Relaxed structures from a DFT study of Ga on Zn's site next to Zn on Ga's site in InGaZnO4 (P2/m)

They can include metastable forms and reference structures, such as a clean host or a free molecule. Learned potentials proposed many of the starting structures, and made any amorphous part.

A periodic cell (24 Ga, 24 In, 96 O and 24 Zn atoms, charge +1, net moment 1 μB), relaxed in HSE06:
168
Lattice="-9.4983 3.2922 -8.6329 -2.0037 -9.8765 8.6329 -7.7547 6.5843 8.6329" pbc="T T T"
O -8.605 3.279 -5.364
O -11.448 4.932 -5.438
In -7.623 1.652 -4.32
In -10.494 3.3 -4.301
In -10.49 0.001 -4.239
O -6.653 0.004 -3.326
O -12.399 3.299 -3.301
O -9.53 -1.646 -3.178
O -9.534 1.658 -3.186
Zn -15.352 8.244 -1.397
Zn -12.442 -0.001 -1.288
Zn -6.683 -0.001 -1.332
Ga -3.804 1.64 -1.25
Zn -12.449 3.301 -1.31
Zn -6.695 3.294 -1.341
Zn -12.465 6.595 -1.312
Ga -9.54 -1.641 -1.221
Ga -9.548 1.652 -1.231
Ga -9.558 4.939 -1.247
O -10.454 0.005 -1.056
O -4.698 -0.017 -1.061
O -10.466 3.293 -1.053
O -10.455 -3.284 -1.042
O -7.696 -1.643 -0.922
O -7.702 1.645 -0.929
O -13.464 1.651 -0.929
O -13.492 4.949 -0.923
O -9.534 -1.632 0.927
O -3.751 -1.646 0.888
O -9.542 1.647 0.925
O -3.799 1.631 0.914
O -15.294 4.922 0.938
O -9.549 4.93 0.911
O -9.518 -4.894 0.976
O -12.545 -3.306 1.036
O -6.765 -3.28 1.047
O -12.541 -0.004 1.034
O -1.089 -0.029 1.039
O -12.537 3.285 1.048
O -6.793 3.291 1.048
O -6.779 0.006 1.051
O -12.502 6.547 1.068
O -15.264 8.209 1.129
Ga -13.453 -1.654 1.237
Ga -7.689 -1.64 1.245
Ga -13.453 1.64 1.248
Ga -7.698 1.646 1.234
Ga -13.448 4.926 1.248
Zn -10.607 -6.494 1.269
Ga -7.68 -4.92 1.253
Zn -10.564 -3.267 1.331
Zn -4.792 -3.289 1.323
Ga -1.957 -1.652 1.347
Zn -10.562 0.005 1.33
Zn -4.805 -0.009 1.33
Zn -10.559 3.29 1.33
Zn -16.364 6.499 1.323
O -7.684 -4.933 3.198
O -13.453 -1.652 3.184
O -1.947 -1.666 3.238
O -7.7 -1.643 3.19
O -13.456 1.636 3.195
O -7.718 1.65 3.194
O -13.456 4.932 3.194
O -7.742 4.922 3.168
O -13.44 8.233 3.172
O -10.617 -3.287 3.315
O -4.832 -3.291 3.312
O -10.615 -0.006 3.313
O -4.849 -0.012 3.32
O -16.368 3.291 3.319
O -10.585 3.29 3.327
O -4.832 3.257 3.277
O -16.371 6.593 3.294
O -10.599 6.595 3.318
In -6.746 3.288 4.247
In -6.744 -6.577 4.316
In -9.626 -4.936 4.288
In -12.512 -3.292 4.329
In -6.749 -3.288 4.312
In -15.387 -1.651 4.267
In -9.631 -1.649 4.314
In -12.517 -0.01 4.325
In -6.755 -0.001 4.316
In -15.382 1.637 4.329
In -9.639 1.631 4.315
In -3.878 1.644 4.327
In -12.507 3.285 4.309
In -15.375 4.933 4.312
In -9.632 4.949 4.317
In -12.502 6.582 4.313
In -3.881 -4.934 4.361
In -3.887 -1.647 4.36
O -8.657 -6.582 5.302
O -2.896 -6.589 5.338
O -14.421 -3.278 5.334
O -8.654 -3.294 5.313
O -14.422 -0.028 5.34
O -8.655 0 5.318
O -14.405 3.285 5.322
O -5.809 -8.228 5.434
O -11.546 -4.942 5.434
O -2.905 -3.291 5.353
O -11.558 -1.646 5.443
O -5.812 -1.648 5.45
O -11.564 1.643 5.434
O -5.824 1.664 5.447
O -8.642 3.289 5.379
O -11.556 4.931 5.433
O -5.807 -4.933 5.451
O -17.311 1.618 5.453
Zn -2.941 -6.595 7.33
Zn -8.7 -3.292 7.295
Zn -14.468 -0.015 7.328
Zn -8.693 -0.008 7.306
Zn -14.449 3.287 7.31
Ga -8.71 3.279 7.277
Zn -8.679 6.592 7.296
Ga -5.808 -4.942 7.397
Ga -5.807 -1.653 7.398
Ga -11.564 -1.647 7.385
Ga -17.312 1.647 7.4
Ga -5.834 1.633 7.387
Ga -11.561 1.65 7.374
Ga -11.549 4.925 7.376
O -6.721 -6.591 7.585
O -12.475 -3.29 7.577
O -6.723 -3.296 7.599
O -12.462 0.008 7.586
O -6.726 -0.012 7.592
O -9.678 1.721 7.578
O -12.464 3.289 7.59
O -9.66 4.852 7.582
O -3.968 -8.247 7.697
O -9.715 -4.938 7.702
O -3.965 -4.947 7.707
O -9.717 -1.639 7.706
O -18.256 0.053 7.726
O -15.468 1.643 7.718
O -6.874 3.228 7.66
O -15.495 -1.654 7.862
O -11.498 1.653 9.526
O -5.796 -4.945 9.556
O -11.549 -1.643 9.559
O -5.795 -1.643 9.556
O -8.81 0.033 9.643
O -8.837 3.288 9.627
O -8.804 -3.289 9.684
O -14.497 0.032 9.696
Ga -3.971 -8.235 9.881
Zn -6.816 -6.595 9.926
Ga -9.711 -4.942 9.852
Zn -6.817 -3.294 9.93
Ga -15.327 -1.648 9.871
Ga -9.707 -1.639 9.865
Zn -12.536 -3.303 9.964
Zn -12.529 0.017 9.966
Zn -6.821 -0.018 9.967
Ga -9.705 1.644 9.983
O -9.7 -1.623 11.812
O -6.842 -3.271 11.913
O -9.691 1.658 11.873
O -12.588 0.016 11.953
In -8.758 -3.293 12.885
In -11.626 -1.64 12.955
In -8.747 -0.012 12.995
O -7.827 -4.95 13.934
O -10.639 -3.293 13.943

A periodic cell (24 Ga, 24 In, 96 O and 24 Zn atoms), relaxed in HSE06:
168
Lattice="-9.4983 3.2922 -8.6329 -2.0037 -9.8765 8.6329 -7.7547 6.5843 8.6329" pbc="T T T"
O -11.444 4.928 -5.441
O -8.604 3.286 -5.324
In -7.628 1.651 -4.314
In -10.5 3.288 -4.292
In -10.5 0.015 -4.227
O -6.662 0.003 -3.319
O -12.409 3.31 -3.287
O -9.546 -1.648 -3.169
O -9.522 1.658 -3.149
Zn -12.446 0.002 -1.285
Zn -6.685 0.009 -1.327
Ga -3.813 1.66 -1.266
Zn -12.441 3.301 -1.307
Zn -6.696 3.297 -1.33
Zn -12.438 6.582 -1.33
Ga -9.544 -1.645 -1.219
Ga -9.543 1.656 -1.21
Ga -9.55 4.937 -1.239
Ga -15.312 8.239 -1.245
O -4.711 0.021 -1.09
O -10.461 -3.292 -1.042
O -10.456 0.004 -1.033
O -10.463 3.298 -1.03
O -7.696 -1.641 -0.923
O -13.469 1.656 -0.913
O -7.698 1.652 -0.903
O -13.476 4.949 -0.926
O -3.836 -1.649 0.81
O -9.532 -4.943 0.922
O -9.533 -1.65 0.927
O -1 0.067 0.941
O -3.786 1.646 0.93
O -9.542 1.653 0.942
O -9.544 4.942 0.941
O -15.306 4.954 0.9
O -15.311 8.209 0.894
O -12.543 -3.285 1.036
O -6.776 -3.299 1.04
O -12.543 0.002 1.04
O -12.54 6.586 1.04
O -6.786 0.007 1.064
O -12.538 3.301 1.05
O -6.795 3.301 1.074
Ga -7.692 -4.939 1.233
Ga -13.459 -1.647 1.238
Ga -7.683 -1.649 1.236
Ga -13.458 1.652 1.239
Ga -13.458 4.946 1.237
Zn -10.575 -6.581 1.32
Zn -10.562 -3.301 1.313
Zn -4.784 -3.286 1.304
Zn -1.935 -1.641 1.322
Zn -10.557 -0.002 1.324
Zn -4.79 -0.015 1.312
Ga -7.696 1.65 1.257
Zn -10.557 3.301 1.357
Zn -16.329 6.581 1.366
O -7.698 -4.939 3.18
O -13.456 -1.651 3.185
O -7.694 -1.654 3.182
O -13.458 1.649 3.181
O -7.713 1.657 3.214
O -13.469 4.942 3.179
O -7.724 4.926 3.234
O -13.469 8.231 3.173
O -10.605 -3.3 3.302
O -4.834 -3.292 3.299
O -1.931 -1.665 3.304
O -10.601 -0.007 3.308
O -4.843 -0.01 3.309
O -16.371 3.303 3.299
O -4.856 3.286 3.317
O -16.383 6.587 3.325
O -10.604 6.582 3.33
O -10.578 3.298 3.351
In -6.755 -6.581 4.292
In -9.629 -4.943 4.308
In -3.885 -4.932 4.336
In -12.504 -3.3 4.31
In -6.746 -3.294 4.3
In -9.627 -1.658 4.302
In -15.382 -1.65 4.313
In -3.863 -1.648 4.337
In -12.51 -0.01 4.297
In -6.746 -0.008 4.301
In -15.384 1.646 4.303
In -9.634 1.632 4.345
In -3.873 1.642 4.31
In -12.511 3.295 4.313
In -6.752 3.288 4.327
In -15.387 4.941 4.315
In -12.513 6.587 4.317
In -9.642 4.948 4.398
O -8.649 -6.581 5.315
O -2.9 -6.573 5.319
O -14.402 -3.292 5.317
O -8.648 -3.299 5.31
O -14.407 -0.003 5.313
O -8.642 -0.025 5.308
O -14.419 3.291 5.306
O -5.821 -8.209 5.415
O -11.551 -4.939 5.444
O -5.813 -4.936 5.439
O -2.922 -3.308 5.366
O -11.556 -1.654 5.433
O -5.801 -1.653 5.441
O -11.579 1.628 5.413
O -5.808 1.639 5.447
O -17.3 1.654 5.439
O -8.642 3.271 5.417
O -11.595 4.939 5.442
Zn -2.947 -6.577 7.312
Zn -8.701 -3.305 7.297
Zn -14.447 -0.005 7.3
Zn -8.694 -0.031 7.296
Zn -14.447 3.29 7.297
Ga -5.815 -4.937 7.387
Ga -11.558 -1.658 7.378
Ga -5.809 -1.653 7.385
Ga -17.301 1.649 7.389
Ga -11.562 1.638 7.357
Ga -5.816 1.634 7.387
Ga -8.716 3.272 7.37
Ga -11.566 4.928 7.425
Zn -8.7 6.598 7.372
O -9.688 1.678 7.508
O -12.477 3.26 7.544
O -6.804 3.289 7.527
O -9.676 4.855 7.492
O -6.728 -6.576 7.593
O -12.467 -3.297 7.587
O -6.725 -3.292 7.594
O -18.201 0.005 7.56
O -12.459 -0.008 7.585
O -6.723 -0.009 7.592
O -3.987 -8.205 7.653
O -9.715 -4.941 7.707
O -3.977 -4.937 7.711
O -15.473 -1.655 7.697
O -9.718 -1.659 7.699
O -15.458 1.644 7.695
O -11.489 1.643 9.511
O -8.748 3.187 9.477
O -5.805 -4.936 9.57
O -11.551 -1.65 9.563
O -5.807 -1.644 9.569
O -8.816 0.007 9.638
O -8.807 -3.297 9.698
O -14.54 -0.005 9.664
Ga -3.946 -8.231 9.873
Ga -9.713 -4.94 9.912
Ga -9.714 -1.651 9.883
Ga -15.463 -1.648 9.863
Zn -12.553 0.009 9.94
Zn -6.824 0.006 9.945
Zn -6.813 -6.592 9.956
Zn -12.567 -3.293 9.978
Zn -6.824 -3.293 9.961
Ga -9.685 1.64 9.962
O -9.704 -1.632 11.826
O -12.597 0.017 11.929
O -9.689 1.672 11.852
O -6.871 -3.296 11.951
In -8.766 -3.289 12.967
In -11.636 -1.639 12.956
In -8.753 0.002 12.971
O -10.654 -3.27 13.976
O -7.808 -4.95 14.08

A periodic cell (24 Ga, 24 In, 96 O and 24 Zn atoms, charge +1, net moment 1 μB), relaxed in DD-r2SCAN (24.7% exact exchange):
168
Lattice="-9.4467 3.2725 -8.5453 -1.9887 -9.8174 8.5453 -7.7065 6.545 8.5453" pbc="T T T"
O -11.385 4.902 -5.39
O -8.561 3.259 -5.31
In -7.585 1.641 -4.269
In -10.438 3.28 -4.257
In -10.434 0 -4.195
O -6.617 0.003 -3.289
O -12.332 3.281 -3.266
O -9.485 1.648 -3.15
O -9.48 -1.639 -3.142
Zn -15.26 8.192 -1.399
Zn -12.37 -0.001 -1.27
Zn -6.645 -0.002 -1.31
Zn -12.378 3.284 -1.291
Zn -6.657 3.275 -1.32
Zn -12.395 6.562 -1.298
Ga -9.49 -1.634 -1.205
Ga -9.498 1.642 -1.213
Ga -3.786 1.63 -1.235
Ga -9.509 4.911 -1.231
O -10.395 -3.269 -1.029
O -10.396 0.003 -1.044
O -4.674 -0.017 -1.049
O -10.409 3.274 -1.04
O -7.655 -1.636 -0.915
O -13.389 1.643 -0.924
O -7.662 1.635 -0.923
O -13.415 4.923 -0.917
O -9.479 -1.622 0.917
O -3.731 -1.637 0.877
O -9.488 1.638 0.914
O -3.778 1.62 0.901
O -15.205 4.892 0.928
O -9.496 4.901 0.899
O -9.463 -4.865 0.965
O -12.474 -3.287 1.017
O -6.728 -3.261 1.031
O -12.47 -0.004 1.017
O -6.741 0.005 1.033
O -1.088 -0.029 1.021
O -12.467 3.266 1.031
O -6.758 3.272 1.031
O -12.431 6.507 1.057
O -15.187 8.161 1.149
Ga -7.635 -4.891 1.232
Ga -13.374 -1.644 1.214
Ga -7.645 -1.631 1.224
Ga -13.375 1.632 1.226
Ga -7.654 1.635 1.211
Ga -13.37 4.897 1.228
Zn -10.557 -6.446 1.254
Zn -4.769 -3.27 1.299
Zn -10.506 -3.247 1.306
Ga -1.947 -1.642 1.323
Zn -10.505 0.005 1.306
Zn -4.781 -0.009 1.306
Zn -10.502 3.271 1.307
Zn -16.281 6.45 1.305
O -13.372 -1.642 3.143
O -7.701 4.894 3.127
O -13.369 8.184 3.134
O -7.641 -4.903 3.161
O -1.936 -1.657 3.2
O -7.655 -1.633 3.153
O -13.377 1.627 3.156
O -7.675 1.638 3.154
O -4.804 3.235 3.231
O -13.379 4.902 3.158
O -10.556 -3.268 3.275
O -4.804 -3.271 3.272
O -10.554 -0.005 3.273
O -4.822 -0.012 3.28
O -16.275 3.271 3.28
O -10.523 3.271 3.287
O -16.279 6.552 3.26
O -10.538 6.556 3.279
In -9.571 -4.906 4.243
In -15.297 -1.641 4.21
In -6.708 3.268 4.193
In -6.707 -6.538 4.268
In -3.859 -4.905 4.315
In -12.44 -3.272 4.283
In -6.711 -3.268 4.266
In -9.576 -1.639 4.268
In -3.864 -1.637 4.314
In -12.444 -0.009 4.278
In -6.716 0 4.271
In -15.293 1.627 4.282
In -9.583 1.622 4.269
In -3.857 1.635 4.28
In -12.435 3.266 4.263
In -15.288 4.903 4.269
In -9.575 4.919 4.272
In -12.431 6.543 4.266
O -8.606 -6.541 5.252
O -2.88 -6.549 5.286
O -14.338 -3.256 5.276
O -8.604 -3.273 5.26
O -2.889 -3.272 5.3
O -14.339 -0.029 5.282
O -8.605 0.001 5.266
O -14.322 3.264 5.27
O -8.588 3.27 5.327
O -5.778 -8.178 5.379
O -11.481 -4.911 5.381
O -5.775 -4.903 5.395
O -11.492 -1.635 5.388
O -5.78 -1.637 5.395
O -17.212 1.604 5.399
O -11.497 1.634 5.38
O -5.792 1.658 5.392
O -11.488 4.902 5.379
Zn -8.648 -3.271 7.226
Zn -8.641 -0.006 7.238
Zn -14.363 3.265 7.243
Ga -8.656 3.262 7.211
Zn -8.625 6.55 7.229
Zn -2.92 -6.557 7.262
Ga -5.775 -4.912 7.323
Ga -11.498 -1.637 7.313
Ga -5.774 -1.64 7.326
Zn -14.383 -0.021 7.254
Ga -17.211 1.631 7.33
Ga -11.494 1.64 7.303
Ga -5.798 1.628 7.316
Ga -11.483 4.896 7.305
O -6.681 -6.551 7.51
O -12.404 -3.269 7.501
O -6.683 -3.275 7.523
O -12.39 0.008 7.509
O -6.685 -0.008 7.515
O -9.621 1.713 7.501
O -12.39 3.27 7.513
O -9.605 4.823 7.507
O -3.945 -8.2 7.614
O -9.66 -4.907 7.621
O -3.942 -4.918 7.624
O -9.662 -1.628 7.624
O -15.377 1.629 7.637
O -6.829 3.216 7.589
O -18.143 0.042 7.653
O -15.407 -1.644 7.783
O -11.429 1.643 9.427
O -5.759 -4.914 9.458
O -11.48 -1.633 9.46
O -5.757 -1.632 9.455
O -8.758 0.033 9.538
O -8.788 3.268 9.521
O -8.753 -3.268 9.579
O -14.411 0.032 9.598
Ga -9.653 -4.911 9.741
Ga -3.947 -8.185 9.772
Zn -6.777 -6.556 9.809
Zn -6.777 -3.273 9.814
Ga -15.23 -1.638 9.761
Ga -9.648 -1.628 9.756
Zn -12.463 -3.283 9.853
Zn -12.456 0.018 9.855
Zn -6.781 -0.019 9.856
Ga -9.647 1.633 9.871
O -9.642 -1.611 11.686
O -9.632 1.648 11.747
O -6.799 -3.248 11.781
O -12.513 0.015 11.826
In -8.705 -3.272 12.745
In -11.556 -1.631 12.823
In -8.694 -0.012 12.863
O -7.777 -4.92 13.778
O -10.571 -3.274 13.804

A periodic cell (24 Ga, 24 In, 96 O and 24 Zn atoms), relaxed in DD-r2SCAN (24.7% exact exchange):
168
Lattice="-9.4467 3.2725 -8.5453 -1.9887 -9.8174 8.5453 -7.7065 6.545 8.5453" pbc="T T T"
O -11.378 4.898 -5.389
O -8.555 3.265 -5.272
In -7.585 1.64 -4.267
In -10.44 0.014 -4.182
In -10.44 3.268 -4.25
O -6.623 0.002 -3.28
O -12.338 3.29 -3.25
O -9.491 -1.64 -3.133
O -9.468 1.648 -3.113
Zn -12.372 0.001 -1.263
Zn -6.643 0.008 -1.303
Zn -12.368 3.281 -1.286
Zn -6.655 3.277 -1.307
Zn -12.364 6.542 -1.308
Ga -9.49 -1.638 -1.201
Ga -9.489 1.645 -1.191
Ga -3.792 1.649 -1.246
Ga -9.497 4.906 -1.219
Ga -15.224 8.187 -1.229
O -4.683 0.019 -1.075
O -10.399 -3.274 -1.027
O -10.395 0.002 -1.019
O -10.403 3.277 -1.014
O -7.653 -1.633 -0.913
O -13.392 1.646 -0.904
O -7.654 1.641 -0.894
O -13.399 4.919 -0.918
O -3.81 -1.641 0.806
O -9.474 -4.916 0.914
O -9.475 -1.643 0.92
O -0.992 0.065 0.932
O -9.485 1.642 0.934
O -3.762 1.635 0.92
O -15.215 4.926 0.892
O -9.487 4.912 0.932
O -15.219 8.158 0.886
O -12.469 -3.267 1.022
O -6.735 -3.281 1.026
O -12.47 0.001 1.027
O -6.745 0.006 1.049
O -12.465 3.281 1.037
O -12.467 6.546 1.027
O -6.755 3.28 1.06
Ga -7.644 -4.911 1.214
Ga -13.378 -1.638 1.22
Ga -7.635 -1.641 1.218
Ga -13.377 1.642 1.221
Ga -7.648 1.639 1.238
Ga -13.378 4.916 1.219
Zn -10.512 -6.545 1.299
Zn -10.502 -3.284 1.292
Zn -4.756 -3.268 1.285
Zn -1.919 -1.634 1.3
Zn -10.496 -0.004 1.303
Zn -4.762 -0.016 1.292
Zn -10.497 3.28 1.335
Zn -16.234 6.543 1.347
O -7.651 -4.91 3.145
O -13.375 -1.642 3.15
O -7.647 -1.645 3.148
O -13.377 1.638 3.146
O -13.388 4.912 3.145
O -13.389 8.181 3.139
O -7.666 1.645 3.177
O -7.678 4.897 3.196
O -10.542 -3.281 3.266
O -4.804 -3.274 3.263
O -1.917 -1.657 3.267
O -10.538 -0.008 3.271
O -4.813 -0.011 3.273
O -16.274 3.283 3.261
O -10.514 3.278 3.313
O -4.825 3.266 3.278
O -16.286 6.547 3.291
O -10.54 6.542 3.293
In -6.714 -6.542 4.248
In -9.57 -4.914 4.265
In -3.86 -4.904 4.295
In -12.429 -3.281 4.266
In -6.704 -3.275 4.257
In -15.291 -1.641 4.268
In -9.569 -1.649 4.259
In -3.838 -1.639 4.292
In -12.435 -0.01 4.254
In -6.704 -0.009 4.258
In -15.293 1.636 4.258
In -9.575 1.621 4.3
In -3.848 1.631 4.266
In -12.436 3.275 4.269
In -6.711 3.268 4.279
In -15.295 4.91 4.273
In -12.438 6.547 4.274
In -9.583 4.918 4.352
O -8.596 -6.543 5.266
O -2.88 -6.535 5.27
O -14.316 -3.273 5.266
O -8.595 -3.28 5.261
O -2.903 -3.289 5.317
O -14.321 -0.004 5.262
O -8.59 -0.025 5.259
O -14.333 3.27 5.256
O -5.785 -8.161 5.364
O -11.482 -4.911 5.393
O -5.777 -4.908 5.388
O -11.486 -1.644 5.382
O -5.766 -1.643 5.39
O -17.197 1.642 5.387
O -11.509 1.618 5.361
O -5.772 1.63 5.394
O -8.588 3.251 5.363
O -11.525 4.908 5.39
Zn -2.924 -6.539 7.247
Zn -8.645 -3.285 7.233
Zn -14.357 -0.006 7.234
Zn -8.639 -0.03 7.232
Zn -14.357 3.269 7.232
Ga -5.78 -4.908 7.319
Ga -11.49 -1.649 7.31
Ga -5.773 -1.643 7.317
Ga -17.199 1.636 7.32
Ga -11.492 1.628 7.289
Ga -5.78 1.625 7.317
Ga -8.66 3.252 7.298
Zn -8.645 6.556 7.302
O -9.628 1.669 7.433
O -9.617 4.824 7.418
Ga -11.496 4.898 7.352
O -6.685 -6.537 7.521
O -12.392 -3.278 7.515
O -6.681 -3.272 7.522
O -18.092 0.002 7.486
O -12.383 -0.008 7.511
O -6.68 -0.008 7.519
O -12.4 3.24 7.471
O -6.761 3.269 7.453
O -3.961 -8.157 7.576
O -9.657 -4.912 7.63
O -3.951 -4.908 7.632
O -15.381 -1.646 7.618
O -9.66 -1.649 7.621
O -15.366 1.633 7.617
O -11.416 1.632 9.414
O -8.692 3.167 9.38
O -5.765 -4.906 9.474
O -11.478 -1.641 9.467
O -5.767 -1.633 9.473
O -8.761 0.007 9.536
O -8.752 -3.278 9.595
O -14.451 -0.007 9.563
Ga -3.917 -8.184 9.766
Zn -6.771 -6.553 9.845
Ga -9.651 -4.911 9.803
Ga -15.367 -1.639 9.758
Ga -9.651 -1.641 9.776
Zn -12.478 0.008 9.831
Zn -6.782 0.007 9.836
Zn -12.491 -3.274 9.868
Zn -6.782 -3.273 9.85
Ga -9.623 1.63 9.855
O -9.641 -1.622 11.702
O -9.627 1.661 11.731
O -6.825 -3.276 11.825
O -12.518 0.016 11.805
In -8.709 -3.27 12.834
In -11.562 -1.629 12.826
In -8.697 0.001 12.841
O -10.585 -3.251 13.837
O -7.757 -4.922 13.937

A periodic cell (24 Ga, 24 In, 96 O and 24 Zn atoms), relaxed in r2SCAN:
168
Lattice="-9.5138 3.2959 -8.5977 -2.0024 -9.8877 8.5977 -7.7605 6.5918 8.5977" pbc="T T T"
O -11.459 4.933 -5.426
O -8.615 3.288 -5.312
In -7.638 1.652 -4.294
In -10.514 3.291 -4.276
In -10.515 0.013 -4.21
O -6.67 0.002 -3.293
O -12.425 3.313 -3.263
O -9.558 -1.652 -3.15
O -9.534 1.66 -3.13
Zn -12.459 0.001 -1.269
Zn -6.69 0.008 -1.308
Zn -12.455 3.304 -1.291
Zn -6.703 3.3 -1.312
Zn -12.452 6.589 -1.313
Ga -9.558 -1.649 -1.206
Ga -9.557 1.656 -1.196
Ga -3.82 1.661 -1.248
Ga -9.565 4.941 -1.223
Ga -15.332 8.248 -1.233
O -4.72 0.019 -1.076
O -10.479 -3.297 -1.028
O -10.473 0.002 -1.02
O -10.481 3.3 -1.015
O -7.704 -1.645 -0.917
O -13.483 1.657 -0.908
O -7.705 1.653 -0.897
O -13.49 4.954 -0.92
O -3.835 -1.653 0.813
O -9.545 -4.951 0.917
O -9.544 -1.655 0.923
O -0.997 0.061 0.933
O -3.792 1.646 0.923
O -9.554 1.653 0.938
O -9.557 4.947 0.935
O -15.326 4.963 0.896
O -15.33 8.217 0.89
O -12.552 -3.291 1.024
O -6.777 -3.304 1.027
O -12.552 0.001 1.028
O -12.548 3.304 1.038
O -12.549 6.593 1.028
O -6.786 0.005 1.05
O -6.797 3.303 1.061
Ga -7.698 -4.945 1.218
Ga -13.471 -1.651 1.224
Ga -7.688 -1.652 1.223
Ga -13.471 1.653 1.225
Ga -7.7 1.65 1.242
Ga -13.471 4.951 1.223
Zn -10.587 -6.592 1.305
Zn -10.575 -3.307 1.297
Zn -4.789 -3.29 1.291
Zn -1.932 -1.644 1.308
Zn -10.57 -0.005 1.308
Zn -4.794 -0.018 1.297
Zn -10.57 3.303 1.339
Zn -16.349 6.591 1.353
O -7.706 -4.945 3.161
O -13.47 -1.654 3.166
O -7.702 -1.657 3.165
O -13.472 1.649 3.163
O -7.72 1.656 3.193
O -13.483 4.947 3.161
O -7.733 4.932 3.212
O -13.483 8.24 3.155
O -10.616 -3.305 3.279
O -4.838 -3.297 3.277
O -1.931 -1.668 3.282
O -10.612 -0.009 3.284
O -4.846 -0.011 3.286
O -16.388 3.306 3.274
O -10.589 3.302 3.324
O -4.858 3.289 3.291
O -16.4 6.594 3.305
O -10.614 6.588 3.306
In -6.761 -6.589 4.275
In -9.638 -4.95 4.291
In -3.886 -4.939 4.318
In -12.517 -3.305 4.292
In -6.751 -3.299 4.284
In -15.398 -1.652 4.294
In -9.636 -1.661 4.286
In -3.865 -1.651 4.319
In -12.523 -0.011 4.281
In -6.751 -0.009 4.285
In -15.401 1.647 4.285
In -9.643 1.632 4.323
In -3.875 1.643 4.292
In -12.524 3.298 4.294
In -6.757 3.291 4.306
In -15.402 4.945 4.299
In -12.526 6.595 4.3
In -9.651 4.953 4.378
O -8.656 -6.589 5.305
O -2.9 -6.582 5.309
O -14.417 -3.297 5.306
O -8.656 -3.304 5.301
O -14.422 -0.003 5.302
O -8.651 -0.024 5.299
O -14.433 3.294 5.295
O -5.824 -8.22 5.401
O -11.562 -4.946 5.429
O -5.817 -4.943 5.424
O -2.923 -3.313 5.355
O -11.567 -1.656 5.418
O -5.806 -1.655 5.426
O -11.589 1.63 5.397
O -5.811 1.641 5.43
O -17.318 1.655 5.422
O -8.65 3.272 5.399
O -11.606 4.943 5.425
Zn -2.944 -6.586 7.294
Zn -8.706 -3.309 7.281
Zn -14.459 -0.005 7.282
Zn -8.701 -0.03 7.28
Ga -11.575 1.64 7.338
Zn -14.458 3.293 7.279
Ga -8.722 3.277 7.347
Zn -8.706 6.604 7.348
Ga -5.821 -4.944 7.368
Ga -11.572 -1.661 7.359
Ga -5.815 -1.655 7.367
Ga -17.321 1.649 7.368
Ga -5.821 1.637 7.366
Ga -11.577 4.933 7.398
O -18.224 0.003 7.536
O -9.695 1.678 7.493
O -12.492 3.264 7.523
O -6.809 3.293 7.503
O -9.683 4.863 7.467
O -3.985 -8.215 7.627
O -6.738 -6.585 7.573
O -12.485 -3.302 7.566
O -6.734 -3.296 7.573
O -12.476 -0.008 7.563
O -6.732 -0.008 7.571
O -9.722 -4.947 7.681
O -3.976 -4.944 7.681
O -15.486 -1.657 7.667
O -9.724 -1.662 7.671
O -15.472 1.645 7.666
O -8.751 3.197 9.439
O -5.808 -4.942 9.529
O -11.562 -1.653 9.521
O -5.81 -1.645 9.528
O -11.502 1.644 9.472
O -8.807 -3.302 9.648
O -14.548 -0.006 9.616
O -8.817 0.007 9.589
Ga -3.943 -8.243 9.821
Ga -15.475 -1.651 9.814
Ga -9.718 -1.653 9.831
Zn -6.817 -6.6 9.903
Ga -9.718 -4.947 9.858
Zn -12.579 -3.297 9.925
Zn -6.829 -3.297 9.907
Zn -12.566 0.009 9.889
Zn -6.829 0.007 9.893
Ga -9.69 1.643 9.905
O -9.71 -1.635 11.77
O -9.695 1.673 11.797
O -6.872 -3.3 11.89
O -12.606 0.015 11.871
In -8.77 -3.294 12.912
In -11.644 -1.641 12.903
In -8.758 0.001 12.916
O -10.66 -3.274 13.929
O -7.811 -4.956 14.025
